Relaxed surfaces of Cr4C3N (P-6m2)

Miller indices refer to the conventional cell with roughly a = 5.4 Å, c = 2.6 Å. A slab's termination, or an adsorbate's site, needn't be the most stable one. Unless it was free, the lattice is the bulk crystal's, which may come from another functional.

A (10-10) slab (18 C, 24 Cr and 6 N atoms), relaxed in r2SCAN with the first 20 atoms held:
48
Lattice="5.1672 0 0 2.5836 5.3782 0 0 0 28.2546" pbc="T T F"
C 1.292 0 11.799
C 3.875 0 11.799
N 1.292 2.689 11.798
N 3.875 2.689 11.798
Cr 2.584 1.351 12.57
Cr 5.167 1.351 12.57
Cr 2.584 4.027 12.57
Cr 5.167 4.027 12.57
C 1.292 1.343 14.126
C 3.875 1.343 14.126
C 3.875 4.035 14.126
C 6.459 4.035 14.126
Cr 0 0 14.91
Cr 2.584 0 14.91
Cr 2.584 2.689 14.903
Cr 5.167 2.689 14.903
N 1.292 0 16.455
N 3.875 0 16.455
C 1.292 2.689 16.457
C 3.875 2.689 16.457
N 3.875 0.061 7.297
C 1.292 2.614 7.319
Cr 2.516 4.05 7.934
Cr 5.234 4.05 7.934
Cr 2.601 1.32 7.979
Cr 5.15 1.32 7.979
C 3.875 4.033 9.353
C 1.292 1.309 9.451
C 3.875 1.386 9.477
C 6.459 4.032 9.468
Cr 2.587 2.695 10.253
Cr 5.164 2.695 10.253
Cr 2.588 5.374 10.251
Cr 5.162 5.374 10.251
Cr 2.591 1.339 17.233
Cr 5.16 1.339 17.233
Cr 2.573 4.036 17.237
Cr 5.178 4.036 17.237
C 1.292 1.288 18.718
C 3.875 4.082 18.732
C 6.459 4.05 18.801
C 3.875 1.395 18.938
Cr 0.004 0.01 19.483
Cr 2.579 0.01 19.483
Cr 2.534 2.67 19.632
Cr 5.217 2.67 19.632
C 3.875 4.044 20.238
N 1.292 2.293 20.841

A (10-10) slab (9 C, 12 Cr and 3 N atoms), relaxed in r2SCAN with the first 8 atoms held:
24
Lattice="2.5836 0 0 0 5.3782 0 0 0 26.708" pbc="T T F"
C 1.292 0 11.799
N 1.292 2.689 11.798
Cr 0 1.351 12.57
Cr 0 4.027 12.57
C 1.292 1.343 14.126
C 1.292 4.035 14.126
Cr 0 0 14.91
Cr 0 2.689 14.903
N 1.292 0 7.235
C 1.292 2.689 7.344
Cr 0 1.319 7.895
Cr 0 4.059 7.895
C 1.292 1.349 9.483
C 1.292 4.029 9.483
Cr 0 0 10.245
Cr 0 2.689 10.247
N 1.292 0 16.457
C 1.292 2.689 16.46
Cr 0 1.338 17.226
Cr 0 4.04 17.226
C 1.292 1.343 18.831
C 1.292 4.035 18.831
Cr 0 2.689 19.449
Cr 0 0 19.464

A (21-31) slab (24 C, 32 Cr and 8 N atoms), relaxed in r2SCAN with the first 22 atoms held:
64
Lattice="5.9666 0 0 -0.1865 7.4559 0 0 0 25.9169" pbc="T T F"
Cr 1.031 3.607 11.013
Cr 0.932 7.335 11.018
C 0.465 1.729 11.503
C 0.373 5.454 11.504
Cr 4.562 4.521 11.744
Cr 4.661 0.783 11.752
C 4.01 2.637 12.23
N 3.916 6.365 12.231
Cr 2.237 1.697 12.473
Cr 2.15 5.425 12.468
C 1.584 3.547 12.958
C 1.492 7.273 12.959
Cr 5.78 2.602 13.206
Cr 5.681 6.339 13.199
N 5.221 0.727 13.685
C 5.129 4.455 13.684
Cr 3.356 3.516 13.928
Cr 3.269 7.244 13.923
C 2.797 1.636 14.414
C 2.702 5.366 14.413
Cr 1.02 0.702 14.654
Cr 0.932 4.42 14.661
Cr 1.171 6.476 7.494
Cr 0.897 2.73 7.576
C 3.043 6.35 7.619
N 0.631 0.8 7.751
C 0.546 4.657 7.786
Cr 4.821 0.009 8.137
Cr 4.763 3.612 8.17
C 3.946 5.533 8.425
C 4.107 1.805 8.534
Cr 2.356 0.852 8.845
Cr 2.209 4.595 8.858
N 1.689 2.717 9.297
C 1.564 6.432 9.378
Cr 5.752 5.524 9.527
Cr 5.891 1.776 9.574
C 5.22 3.63 10.038
C 5.127 7.36 10.025
Cr 3.456 2.684 10.283
Cr 3.369 6.416 10.311
C 2.892 0.816 10.767
N 2.8 4.54 10.77
N 0.362 2.538 15.126
C 0.278 6.276 15.149
Cr 4.566 1.604 15.394
Cr 4.493 5.335 15.393
C 3.929 3.466 15.893
C 3.831 7.192 15.879
Cr 2.161 2.511 16.095
Cr 2.062 6.248 16.115
N 1.525 4.356 16.536
C 1.545 0.664 16.64
Cr 5.701 3.405 16.79
Cr 5.581 7.169 16.826
C 5.077 1.511 17.377
C 5.148 5.232 17.436
Cr 3.308 0.627 17.549
Cr 3.314 4.42 17.55
N 2.537 6.166 17.962
Cr 0.838 1.701 18.15
C 2.674 2.432 18.209
Cr 1.038 5.08 18.235
C 1.883 3.432 18.742

A (30-31) slab (24 C, 32 Cr and 8 N atoms), relaxed in r2SCAN with the first 24 atoms held:
64
Lattice="5.3782 0 0 2.6891 9.0426 0 0 0 24.2704" pbc="T T F"
Cr 2.689 0.611 10.477
Cr 5.378 0.615 10.47
C 1.346 2.123 10.469
C 4.032 2.123 10.469
Cr 4.04 6.246 11.132
Cr 6.716 6.246 11.132
C 2.689 7.75 11.137
N 5.378 7.751 11.136
Cr 2.689 2.826 11.807
Cr 5.378 2.83 11.801
C 1.346 4.337 11.8
C 4.032 4.337 11.8
N 2.689 0.923 12.466
C 5.378 0.922 12.468
Cr 4.04 8.46 12.463
Cr 6.716 8.46 12.463
Cr 2.689 5.04 13.138
Cr 5.378 5.044 13.132
C 4.032 6.552 13.131
C 6.724 6.552 13.131
Cr 1.351 1.632 13.794
Cr 4.027 1.632 13.794
N 2.689 3.137 13.797
C 5.378 3.136 13.798
N 5.378 0.83 7.23
C 2.689 0.829 7.292
Cr 4.014 8.619 7.291
Cr 6.743 8.619 7.291
C 4.042 6.681 7.769
C 6.714 6.681 7.769
Cr 2.689 5.249 7.887
Cr 5.378 5.235 7.919
Cr 1.333 1.839 8.431
Cr 4.045 1.839 8.431
C 2.689 3.356 8.415
N 5.378 3.359 8.458
Cr 2.689 7.409 9.169
Cr 5.378 7.416 9.174
C 4.034 8.927 9.177
C 6.723 8.927 9.177
Cr 1.34 4.008 9.801
Cr 4.039 4.008 9.801
C 2.689 5.521 9.799
N 5.378 5.533 9.808
Cr 2.689 7.262 14.461
Cr 5.378 7.273 14.46
C 4.035 8.789 14.453
C 6.721 8.789 14.453
Cr 1.345 3.865 15.124
Cr 4.033 3.865 15.124
N 2.689 5.363 15.085
C 5.378 5.386 15.102
Cr 2.689 0.426 15.792
Cr 5.378 0.404 15.79
C 1.344 1.877 15.908
C 4.034 1.877 15.908
Cr 4.044 6.138 16.391
Cr 6.712 6.138 16.391
N 2.689 7.514 16.379
C 5.378 7.547 16.439
Cr 5.378 2.826 17.045
Cr 2.689 2.895 17.049
C 1.305 4.24 17.067
C 4.073 4.24 17.067

A (40-41) slab (30 C, 40 Cr and 10 N atoms), relaxed in r2SCAN with the first 32 atoms held:
80
Lattice="5.3782 0 0 2.6891 11.3355 0 0 0 24.0188" pbc="T T F"
N 2.689 1.619 10.325
C 5.378 1.619 10.327
C 4.032 7.287 10.325
C 6.724 7.287 10.325
Cr 1.351 0.124 10.499
Cr 4.027 0.124 10.499
Cr 2.689 5.787 10.509
Cr 5.378 5.79 10.502
N 2.689 3.975 11.387
C 5.378 3.974 11.389
C 4.032 9.643 11.386
C 6.724 9.643 11.386
Cr 1.351 2.48 11.561
Cr 4.027 2.48 11.561
Cr 2.689 8.143 11.571
Cr 5.378 8.146 11.564
C 1.343 0.663 12.448
C 4.035 0.663 12.448
N 2.689 6.33 12.449
C 5.378 6.33 12.45
Cr 1.351 4.835 12.622
Cr 4.027 4.835 12.622
Cr 2.689 10.498 12.632
Cr 5.378 10.501 12.626
C 1.343 3.018 13.509
C 4.035 3.018 13.509
N 2.689 8.686 13.51
C 5.378 8.685 13.512
Cr 2.689 1.521 13.687
Cr 5.378 1.518 13.694
Cr 4.027 7.19 13.684
Cr 6.729 7.19 13.684
N 5.378 5.647 7.268
C 2.689 5.656 7.331
C 4.041 11.321 7.303
C 6.716 11.321 7.303
Cr 2.689 10.062 7.423
Cr 1.325 4.409 7.452
Cr 4.053 4.409 7.452
Cr 5.378 10.057 7.466
C 1.345 2.598 8.156
C 4.033 2.598 8.156
C 2.689 8.254 8.156
N 5.378 8.266 8.197
Cr 5.378 1.091 8.336
Cr 4.045 6.769 8.345
Cr 6.711 6.769 8.345
Cr 2.689 1.085 8.358
C 1.346 4.919 9.304
C 4.032 4.919 9.304
C 2.689 10.587 9.29
N 5.378 10.578 9.31
Cr 2.689 3.407 9.47
Cr 5.378 3.405 9.469
Cr 4.038 9.077 9.465
Cr 6.719 9.077 9.465
C 1.345 5.397 14.548
C 4.033 5.397 14.548
N 2.689 11.06 14.547
C 5.378 11.067 14.553
Cr 2.689 3.888 14.737
Cr 5.378 3.879 14.749
Cr 4.033 9.553 14.744
Cr 6.723 9.553 14.744
C 2.689 2.038 15.737
C 4.038 7.697 15.745
C 6.719 7.697 15.745
Cr 1.353 0.585 15.777
Cr 4.025 0.585 15.777
N 5.378 2.014 15.762
Cr 5.378 6.218 15.791
Cr 2.689 6.257 15.781
N 5.378 4.427 16.614
C 2.689 4.495 16.647
C 4.09 10.156 16.636
C 6.666 10.156 16.636
Cr 1.376 3.097 16.754
Cr 4.002 3.097 16.754
Cr 5.378 8.731 16.776
Cr 2.689 8.811 16.759

A (20-21) slab (18 C, 24 Cr and 6 N atoms), relaxed in r2SCAN with the first 16 atoms held:
48
Lattice="5.3782 0 0 2.6891 6.9566 0 0 0 23.2214" pbc="T T F"
Cr 1.338 3.321 10.6
Cr 4.04 3.321 10.6
Cr 2.689 6.797 10.602
Cr 5.378 6.792 10.608
C 1.346 1.32 10.89
C 4.032 1.32 10.89
C 2.689 4.797 10.892
N 5.378 4.798 10.891
Cr 2.689 1.754 12.338
Cr 5.378 1.759 12.332
Cr 4.04 5.24 12.329
Cr 6.716 5.24 12.329
C 1.346 3.239 12.62
C 4.032 3.239 12.62
C 2.689 6.716 12.622
N 5.378 6.717 12.621
Cr 5.378 2.946 7.249
Cr 2.689 2.964 7.226
Cr 4.017 6.434 7.246
Cr 6.74 6.434 7.246
C 2.689 0.947 7.364
N 5.378 0.944 7.418
C 4.041 4.412 7.375
C 6.715 4.412 7.375
Cr 1.336 1.392 8.865
Cr 4.042 1.392 8.865
Cr 2.689 4.863 8.868
Cr 5.378 4.863 8.875
C 2.689 2.875 9.145
N 5.378 2.88 9.155
C 4.034 6.356 9.155
C 6.723 6.356 9.155
Cr 1.346 0.205 14.078
Cr 4.032 0.205 14.078
Cr 2.689 3.673 14.081
Cr 5.378 3.69 14.083
N 2.689 1.666 14.326
C 5.378 1.695 14.343
C 4.036 5.167 14.341
C 6.721 5.167 14.341
Cr 1.333 2.168 15.757
Cr 4.046 2.168 15.757
Cr 2.689 5.611 15.766
Cr 5.378 5.671 15.784
C 1.296 0.061 16.047
C 4.082 0.061 16.047
N 2.689 3.499 16.002
C 5.378 3.53 16.06

A (21-30) slab (36 C, 48 Cr and 12 N atoms), relaxed in r2SCAN with the first 36 atoms held:
96
Lattice="5.1672 0 0 0 14.2294 0 0 0 24.8444" pbc="T T F"
C 1.292 3.557 10.663
C 3.875 3.557 10.663
C 1.292 10.674 10.661
C 3.875 10.674 10.661
Cr 0 2.028 10.949
Cr 2.584 2.028 10.949
Cr 0 9.147 10.955
Cr 2.584 9.147 10.955
N 1.292 6.098 11.541
N 3.875 6.098 11.541
C 1.292 13.212 11.54
C 3.875 13.212 11.54
Cr 0 4.581 11.833
Cr 2.584 4.581 11.833
Cr 0 11.686 11.842
Cr 2.584 11.686 11.842
C 1.292 1.526 12.421
C 3.875 1.526 12.421
C 1.292 8.639 12.423
C 3.875 8.639 12.423
Cr 0 0 12.715
Cr 2.584 0 12.715
Cr 0 7.11 12.709
Cr 2.584 7.11 12.709
C 1.292 4.064 13.301
C 3.875 4.064 13.301
N 1.292 11.18 13.302
N 3.875 11.18 13.302
Cr 0 2.538 13.602
Cr 2.584 2.538 13.602
Cr 0 9.663 13.594
Cr 2.584 9.663 13.594
C 1.292 6.608 14.182
C 3.875 6.608 14.182
C 1.292 13.721 14.184
C 3.875 13.721 14.184
C 1.292 0.501 7.213
C 1.292 7.649 7.26
Cr 0.053 6.277 7.545
Cr 2.531 6.277 7.545
Cr 0.064 13.359 7.529
Cr 2.52 13.359 7.529
C 3.875 2.914 8.137
N 3.875 10.017 8.088
N 1.292 10.166 8.147
C 1.292 2.973 8.222
Cr 0.042 1.541 8.358
Cr 2.542 1.541 8.358
Cr 0.03 8.697 8.358
Cr 2.554 8.697 8.358
C 1.292 5.591 8.842
C 3.875 5.632 8.818
C 3.875 12.708 8.81
C 1.292 12.697 8.856
Cr 2.593 4.065 9.161
Cr 5.158 4.065 9.161
Cr 0.004 11.155 9.166
Cr 2.58 11.155 9.166
N 1.292 1.007 9.83
N 3.875 0.997 9.771
C 1.292 8.139 9.818
C 3.875 8.116 9.756
Cr 2.586 6.606 10.084
Cr 5.165 6.606 10.084
Cr 2.587 13.716 10.077
Cr 5.164 13.716 10.077
Cr 0.009 5.076 14.458
Cr 2.574 5.076 14.458
Cr 0.01 12.185 14.461
Cr 2.574 12.185 14.461
N 1.292 2.018 15.099
N 3.875 2.046 15.087
C 1.292 9.111 15.115
C 3.875 9.145 15.102
Cr 0.003 0.525 15.39
Cr 2.581 0.525 15.39
Cr 0.004 7.604 15.393
Cr 2.58 7.604 15.393
C 1.292 4.538 15.929
C 3.875 4.554 15.854
C 1.292 11.654 15.944
C 3.875 11.672 15.859
Cr 0.004 3.081 16.16
Cr 2.579 3.081 16.16
Cr 0 10.203 16.168
Cr 2.583 10.203 16.168
C 3.875 14.087 16.741
N 1.292 7.004 16.813
N 3.875 6.976 16.783
C 1.292 14.116 16.754
Cr 0 5.628 16.975
Cr 2.583 5.628 16.975
Cr 0 12.747 17.009
Cr 2.583 12.747 17.009
C 3.875 4.094 17.319
C 3.875 11.199 17.321

A (11-21) slab (18 C, 24 Cr and 6 N atoms), relaxed in r2SCAN with the first 16 atoms held:
48
Lattice="5.9666 0 0 -1.3052 5.8221 0 0 0 24.5324" pbc="T T F"
Cr -0.087 1.127 10.866
N 1.678 2.096 10.871
Cr 2.237 4.031 10.875
C 4.008 5.008 10.871
Cr 3.443 1.829 11.802
C 5.221 2.793 11.803
Cr -0.186 4.735 11.802
C 1.586 5.706 11.801
C 0.465 0.583 12.734
Cr 1.031 2.524 12.729
N 2.797 3.493 12.734
Cr 3.356 5.428 12.738
Cr 2.237 0.31 13.665
C 4.01 1.281 13.664
Cr 4.562 3.226 13.665
C 0.373 4.191 13.666
C 1.817 2.36 7.13
Cr 0.073 1.263 7.243
Cr 2.409 4.174 7.232
N 4.194 5.234 7.203
Cr 3.495 1.885 8.076
C 5.275 2.826 8.063
Cr -0.129 4.792 8.096
C 1.649 5.749 8.076
N 0.576 0.709 9.014
Cr 1.122 2.647 9.014
C 2.897 3.608 9.001
Cr 3.468 5.559 9.007
Cr 2.329 0.412 9.925
C 4.089 1.392 9.938
Cr 4.658 3.314 9.926
C 0.451 4.303 9.938
Cr -0.168 1.003 14.615
C 1.581 1.993 14.59
Cr 2.168 3.927 14.609
N 3.914 4.896 14.586
Cr 3.342 1.709 15.533
C 5.115 2.669 15.545
Cr -0.294 4.613 15.53
C 1.486 5.586 15.534
N 0.416 0.48 16.428
Cr 0.96 2.431 16.443
Cr 3.296 5.378 16.437
C 2.739 3.441 16.475
Cr 2.14 0.157 17.299
Cr 4.462 3.047 17.322
C 3.821 1.073 17.407
C 0.187 3.985 17.378

A (11-21) slab (36 C, 48 Cr and 12 N atoms), relaxed in r2SCAN:
96
Lattice="7.4582 0 0 0 9.3153 0 0 0 25.4675" pbc="T T F"
C 6.769 4.752 7.144
N 3.037 4.698 7.205
Cr 1.095 5.421 7.246
Cr 4.811 5.417 7.261
C 1.894 2.33 8.084
C 5.619 2.273 8.112
Cr 3.688 3.117 8.099
Cr 7.399 3.13 8.065
C 1.891 7.019 8.054
C 5.611 6.999 8.057
Cr 0.007 7.717 8.18
Cr 3.762 7.715 8.158
C 4.525 0.012 8.957
Cr 6.414 0.75 9.017
Cr 2.644 0.797 9.015
C 0.939 4.664 9.001
N 4.688 4.658 9.023
Cr 2.822 5.43 9.01
Cr 6.539 5.43 9.025
N 0.828 9.283 9.02
C 3.635 2.329 9.926
C 7.373 2.33 9.928
Cr 1.779 3.099 9.917
Cr 5.516 3.095 9.922
C 3.67 6.995 9.942
Cr 1.792 7.774 9.947
Cr 5.514 7.769 9.944
C 7.402 6.989 9.954
Cr 0.793 0.76 10.844
Cr 4.511 0.765 10.845
N 2.663 0.009 10.871
C 6.388 0.008 10.873
C 2.716 4.657 10.876
N 6.454 4.654 10.888
Cr 0.841 5.431 10.884
Cr 4.581 5.432 10.874
C 1.718 2.326 11.798
C 5.449 2.322 11.793
Cr 3.573 3.103 11.794
Cr 7.307 3.108 11.795
C 1.723 6.988 11.807
C 5.447 6.986 11.807
Cr 3.579 7.772 11.812
Cr 7.307 7.762 11.817
C 0.728 0.001 12.729
N 4.453 0 12.723
Cr 2.592 0.772 12.723
Cr 6.313 0.773 12.731
N 0.768 4.658 12.744
C 4.492 4.658 12.739
Cr 2.628 5.43 12.744
Cr 6.366 5.431 12.737
C 3.498 2.33 13.661
C 7.232 2.328 13.661
Cr 1.642 3.114 13.655
Cr 5.372 3.105 13.651
C 3.503 6.984 13.67
C 7.23 6.98 13.675
Cr 1.648 7.761 13.674
Cr 5.372 7.766 13.672
C 2.504 -0.001 14.591
Cr 0.64 0.774 14.594
Cr 4.379 0.773 14.583
N 2.558 4.666 14.596
C 6.291 4.666 14.594
Cr 0.71 5.423 14.622
Cr 4.427 5.417 14.624
N 6.225 9.312 14.58
C 1.551 2.337 15.525
C 5.277 2.332 15.513
Cr 3.429 3.117 15.52
Cr 7.165 3.111 15.523
C 1.586 6.987 15.541
C 5.306 6.988 15.539
Cr 7.162 7.753 15.545
Cr 3.441 7.757 15.55
N 0.532 0.001 16.445
Cr 6.14 0.772 16.443
N 4.393 4.625 16.447
C 4.282 0.006 16.466
Cr 2.398 0.772 16.458
C 0.695 4.669 16.51
Cr 6.265 5.408 16.45
Cr 2.577 5.455 16.452
Cr 1.459 3.058 17.31
Cr 5.214 3.059 17.288
C 7.068 2.341 17.41
C 3.33 2.362 17.413
C 7.06 6.93 17.356
C 3.326 6.987 17.383
Cr 1.532 7.775 17.369
Cr 5.28 7.787 17.403
Cr 0.41 0.759 18.206
Cr 4.126 0.764 18.222
N 2.183 0.04 18.262
C 5.91 0.095 18.323
